Relaxed surfaces of FeAl3 (P42/mnm)

Miller indices refer to the conventional cell with roughly a = 6.3 Å, c = 6.3 Å. A slab's termination, or an adsorbate's site, needn't be the most stable one. Unless it was free, the lattice is the bulk crystal's, which may come from another functional.

A (201) slab (96 Al and 32 Fe atoms), relaxed in r2SCAN+rVV10 with the first 48 atoms held:
128
Lattice="12.4663 0 0 0 13.9663 0 0 0 25.2959" pbc="T T F"
Fe 2.155 6.568 10.72
Fe 8.388 6.568 10.72
Al 0.972 4.572 11.046
Al 7.205 4.572 11.046
Al 2.145 11.696 11.116
Al 8.378 11.696 11.116
Al 3.117 2.81 11.253
Al 9.35 2.81 11.253
Al 0 9.794 11.253
Al 6.233 9.794 11.253
Al 4.088 7.892 11.391
Al 10.322 7.892 11.391
Al 5.261 1.049 11.461
Al 11.494 1.049 11.461
Fe 4.079 13.019 11.787
Fe 10.312 13.019 11.787
Fe 0.962 2.381 12.114
Fe 7.195 2.381 12.114
Al 2.145 0.385 12.44
Al 8.378 0.385 12.44
Al 0.972 7.509 12.511
Al 7.205 7.509 12.511
Al 3.117 5.606 12.648
Al 9.35 5.606 12.648
Al 0 12.59 12.648
Al 6.233 12.59 12.648
Al 5.261 3.704 12.785
Al 11.494 3.704 12.785
Al 4.088 10.828 12.855
Al 10.322 10.828 12.855
Fe 5.271 8.832 13.182
Fe 11.504 8.832 13.182
Fe 2.155 12.16 13.509
Fe 8.388 12.16 13.509
Al 0.972 10.164 13.835
Al 7.205 10.164 13.835
Al 2.145 3.321 13.905
Al 8.378 3.321 13.905
Al 0 1.419 14.042
Al 6.233 1.419 14.042
Al 3.117 8.403 14.042
Al 9.35 8.403 14.042
Al 5.261 6.641 14.25
Al 11.494 6.641 14.25
Al 4.088 13.484 14.18
Al 10.322 13.484 14.18
Fe 4.079 4.645 14.576
Fe 10.312 4.645 14.576
Al 0.064 1.786 7.248
Al 3.712 8.999 7.277
Al 4.01 13.485 7.273
Al 7.545 3.127 7.388
Al 10.382 13.493 7.403
Al 2.045 3.457 7.458
Fe 5.091 11.418 7.724
Fe 8.518 1.021 7.942
Fe 11.652 11.518 7.917
Al 0.924 13.149 7.949
Fe 2.304 1.104 7.963
Al 7.156 12.934 8.108
Al 9.303 11.085 8.314
Al 12.155 4.454 8.422
Al 5.785 4.784 8.439
Al 8.402 5.909 8.413
Al 2.309 5.956 8.353
Al 2.905 11.227 8.385
Al 4.217 2.273 8.594
Al 11.454 9.215 8.574
Al 10.256 2.308 8.665
Al 5.682 9.265 8.68
Fe 10.372 7.203 9.002
Fe 4.166 7.339 8.976
Fe 0.791 10.82 9.263
Fe 7.208 10.824 9.332
Al 2.134 8.735 9.546
Al 8.451 8.725 9.453
Al 7.18 1.857 9.715
Al 1.007 1.945 9.756
Al 0.04 6.913 9.783
Al 3.131 0.047 9.861
Al 6.279 6.998 9.91
Al 9.27 13.936 9.854
Al 5.192 12.045 9.966
Al 11.431 12.138 10.069
Al 4.067 5.238 10.241
Al 10.326 5.192 10.189
Fe 5.284 3.247 10.378
Fe 11.494 3.202 10.411
Al 8.381 5.964 15.01
Fe 7.231 8.006 14.999
Fe 0.942 8.054 14.969
Al 2.071 6.021 15.153
Al 1.004 12.979 15.229
Al 7.298 13.196 15.304
Al 6.197 4.316 15.369
Al 9.148 11.122 15.413
Al 12.434 4.274 15.498
Al 5.228 9.33 15.465
Al 3.193 11.237 15.452
Al 11.433 9.406 15.656
Al 4.047 2.459 15.76
Al 10.329 2.488 15.79
Fe 5.292 0.405 15.974
Fe 11.695 0.371 16.054
Fe 2.125 3.891 16.218
Fe 8.293 3.926 16.336
Al 6.709 2.097 16.597
Al 2.295 8.858 16.7
Al 1.012 1.952 16.811
Al 9.279 7.965 16.778
Al 4.043 5.365 16.86
Al 10.143 5.362 16.904
Al 12.29 7.086 16.88
Al 9.567 13.925 16.938
Al 3.165 0.115 16.959
Al 6.903 6.387 17.027
Al 7.152 9.45 17.244
Al 5.37 12.267 17.205
Fe 4.118 10.162 17.315
Fe 9.781 10.215 17.318
Al 11.457 11.943 17.261
Fe 0.818 13.544 17.385
Fe 7.304 13.948 17.513
Al 4.837 7.898 17.774
Al 1.334 5.163 17.872
Al 8.687 2.173 17.997
Al 2.286 11.64 17.95
Al 8.235 11.874 18.016

A (201) slab (96 Al and 32 Fe atoms), relaxed in r2SCAN+rVV10 with the first 48 atoms held:
128
Lattice="12.4663 0 0 0 13.9663 0 0 0 25.2959" pbc="T T F"
Fe 2.155 6.568 10.72
Fe 8.388 6.568 10.72
Al 0.972 4.572 11.046
Al 7.205 4.572 11.046
Al 2.145 11.696 11.116
Al 8.378 11.696 11.116
Al 3.117 2.81 11.253
Al 9.35 2.81 11.253
Al 0 9.794 11.253
Al 6.233 9.794 11.253
Al 4.088 7.892 11.391
Al 10.322 7.892 11.391
Al 5.261 1.049 11.461
Al 11.494 1.049 11.461
Fe 4.079 13.019 11.787
Fe 10.312 13.019 11.787
Fe 0.962 2.381 12.114
Fe 7.195 2.381 12.114
Al 2.145 0.385 12.44
Al 8.378 0.385 12.44
Al 0.972 7.509 12.511
Al 7.205 7.509 12.511
Al 3.117 5.606 12.648
Al 9.35 5.606 12.648
Al 0 12.59 12.648
Al 6.233 12.59 12.648
Al 5.261 3.704 12.785
Al 11.494 3.704 12.785
Al 4.088 10.828 12.855
Al 10.322 10.828 12.855
Fe 5.271 8.832 13.182
Fe 11.504 8.832 13.182
Fe 2.155 12.16 13.509
Fe 8.388 12.16 13.509
Al 0.972 10.164 13.835
Al 7.205 10.164 13.835
Al 2.145 3.321 13.905
Al 8.378 3.321 13.905
Al 0 1.419 14.042
Al 6.233 1.419 14.042
Al 3.117 8.403 14.042
Al 9.35 8.403 14.042
Al 5.261 6.641 14.25
Al 11.494 6.641 14.25
Al 4.088 13.484 14.18
Al 10.322 13.484 14.18
Fe 4.079 4.645 14.576
Fe 10.312 4.645 14.576
Al 0.086 1.753 7.238
Al 3.711 8.998 7.276
Al 4.029 13.488 7.283
Al 7.663 3.174 7.394
Al 10.422 13.544 7.421
Al 2.061 3.444 7.46
Fe 5.1 11.413 7.727
Fe 8.505 1.022 7.945
Fe 11.66 11.527 7.915
Fe 2.328 1.105 7.966
Al 0.935 13.158 7.953
Al 7.144 12.944 8.114
Al 9.304 11.123 8.313
Al 12.17 4.441 8.423
Al 8.412 5.901 8.411
Al 2.298 5.952 8.355
Al 2.903 11.23 8.375
Al 5.809 4.739 8.455
Al 4.232 2.265 8.608
Al 10.271 2.301 8.646
Al 11.45 9.224 8.573
Al 5.681 9.259 8.683
Fe 10.367 7.213 9.01
Fe 4.159 7.344 8.975
Fe 0.791 10.822 9.264
Fe 7.203 10.827 9.329
Al 8.454 8.732 9.447
Al 2.133 8.739 9.546
Al 7.166 1.872 9.7
Al 1.012 1.944 9.754
Al 0.039 6.912 9.777
Al 3.134 0.044 9.864
Al 6.278 6.986 9.899
Al 9.259 13.945 9.858
Al 5.188 12.041 9.97
Al 11.438 12.15 10.066
Al 4.066 5.239 10.233
Al 10.332 5.191 10.186
Fe 5.283 3.248 10.392
Fe 11.496 3.2 10.411
Al 8.387 5.967 15.018
Fe 7.231 8.01 15
Fe 0.942 8.054 14.966
Al 2.075 6.023 15.154
Al 1.006 12.984 15.229
Al 7.292 13.185 15.295
Al 6.199 4.325 15.364
Al 9.15 11.112 15.41
Al 3.181 11.222 15.446
Al 12.436 4.284 15.513
Al 5.224 9.327 15.464
Al 11.434 9.398 15.659
Al 4.048 2.462 15.761
Al 10.333 2.487 15.784
Fe 5.302 0.405 15.983
Fe 11.691 0.37 16.054
Fe 2.131 3.891 16.222
Fe 8.292 3.924 16.338
Al 6.697 2.118 16.607
Al 2.292 8.848 16.705
Al 1.006 1.956 16.811
Al 9.267 7.973 16.77
Al 4.044 5.358 16.866
Al 10.155 5.363 16.901
Al 12.312 7.071 16.883
Al 9.56 13.911 16.927
Al 3.164 0.126 16.96
Al 6.872 6.413 17.007
Al 5.354 12.259 17.209
Al 7.131 9.447 17.254
Fe 4.112 10.164 17.313
Fe 9.781 10.221 17.326
Al 11.465 11.943 17.255
Fe 0.823 13.547 17.386
Fe 7.286 13.951 17.496
Al 4.804 7.902 17.787
Al 1.365 5.172 17.887
Al 8.695 2.165 17.986
Al 2.292 11.647 17.951
Al 8.216 11.87 18.003
